Relaxed crystal structures

LiMnF4 (C2/m), relaxed in r2SCAN+U:
{"group": "C2/m", "cell": {"a": 6.575, "b": 6.272, "c": 3.144, "beta": 93.53}, "sites": [["Li", "2a", 0, 0, 0], ["Mn", "2d", 0, 0.5, 0.5], ["F", "4h", 0, 0.2084, 0.5], ["F", "4i", 0.3052, 0, 0.0346]]}

MnZrF8 (C2), relaxed in r2SCAN+U:
{"group": "I2", "cell": {"a": 6.804, "b": 5.923, "c": 6.564, "beta": 94.04}, "sites": [["Mn", "2a", 0, 0, 0], ["Zr", "2b", 0.5, 0.2219, 0], ["F", "4c", 0.1873, 0.8034, 1.0265], ["F", "4c", 0.196, 0.2294, 0.023], ["F", "4c", 0.5128, 0.5004, 0.2193], ["F", "4c", 0.5391, 0.0186, 0.2193]]}

Mn2HfF12 (R-3), relaxed in r2SCAN+U:
{"group": "R-3", "cell": {"a": 5.191, "c": 26.992}, "sites": [["Hf", "3a", 0, 0, 0], ["Mn", "6c", 0, 0, 0.2435], ["F", "18f", 0.3494, 0.0717, 0.0417], ["F", "18f", 0.9716, 0.5947, 0.1209]]}

MnAlF7 (C2221), relaxed in r2SCAN+U:
{"group": "C222_1", "cell": {"a": 19.324, "b": 4.59, "c": 4.36}, "sites": [["Al", "4a", 0.0675, 0, 0], ["Mn", "4a", 0.1411, 0.5, 0.5], ["F", "4b", 0, 0.1415, 0.25], ["F", "8c", 0.0713, 0.6843, 0.249], ["F", "8c", 0.1325, 0.1807, 0.2403], ["F", "8c", 0.2019, 0.6669, 0.2778]]}

MnAlF7 (C2), relaxed in r2SCAN+U:
{"group": "C2", "cell": {"a": 8.945, "b": 4.81, "c": 9.207, "beta": 99.65}, "sites": [["Mn", "4c", 0.0414, 0, 0.3269], ["Al", "4c", 0.8195, 0.5163, 0.8921], ["F", "2a", 0, 0.4199, 0], ["F", "2b", 0, 0.1728, 0.5], ["F", "4c", 0.0858, 0.8358, 0.1578], ["F", "4c", 0.1316, 0.3306, 0.2635], ["F", "4c", 0.212, 0.8929, 0.4219], ["F", "4c", 0.944, 0.7074, 0.3605], ["F", "4c", 0.8562, 0.1352, 0.2162], ["F", "4c", 0.7717, 0.7172, 0.0451]]}

BeMnF6 (Imm2), relaxed in r2SCAN+U:
{"group": "Imm2", "cell": {"a": 5.187, "b": 6.14, "c": 6.409}, "sites": [["Be", "2a", 0, 0, 0], ["Mn", "2b", 0, 0.5, 0.1505], ["F", "4c", 0.2487, 0, 0.8682], ["F", "4c", 0.26, 0, 0.4669], ["F", "4d", 0, 0.2005, 0.1537]]}

MnAlF7 (P21/c), relaxed in r2SCAN+U:
{"group": "P2_1/c", "cell": {"a": 12.224, "b": 4.839, "c": 7.003, "beta": 96.07}, "sites": [["Mn", "4e", 0.6824, 0.7459, 0.6565], ["Al", "4e", 0.8971, 0.25, 0.2213], ["F", "4e", 0.9792, 0.5497, 0.2908], ["F", "4e", 0.8967, 0.1543, 0.4714], ["F", "4e", 0.8187, 0.5563, 0.6458], ["F", "4e", 0.7722, 0.0551, 0.7404], ["F", "4e", 0.6906, 0.6185, 0.9092], ["F", "4e", 0.6152, 0.0457, 0.0735], ["F", "4e", 0.566, 0.5702, 0.1793]]}

MnAlF7 (Pmmn), relaxed in r2SCAN+U:
{"group": "Pmmn", "origin": 2, "cell": {"a": 7.099, "b": 6.942, "c": 11.101}, "sites": [["Al", "4c", 0, 0, 0], ["Mn", "4f", 0.0034, 0.25, 0.2774], ["F", "8g", 0.9544, 0.0632, 0.1554], ["F", "4f", 0.0322, 0.25, 0.9631], ["F", "4e", 0.25, -0.0216, 0.0309], ["F", "2a", 0.25, 0.25, 0.2203], ["F", "2b", 0.25, 0.75, 0.681], ["F", "8g", 0.0473, 0.0688, 0.377]]}
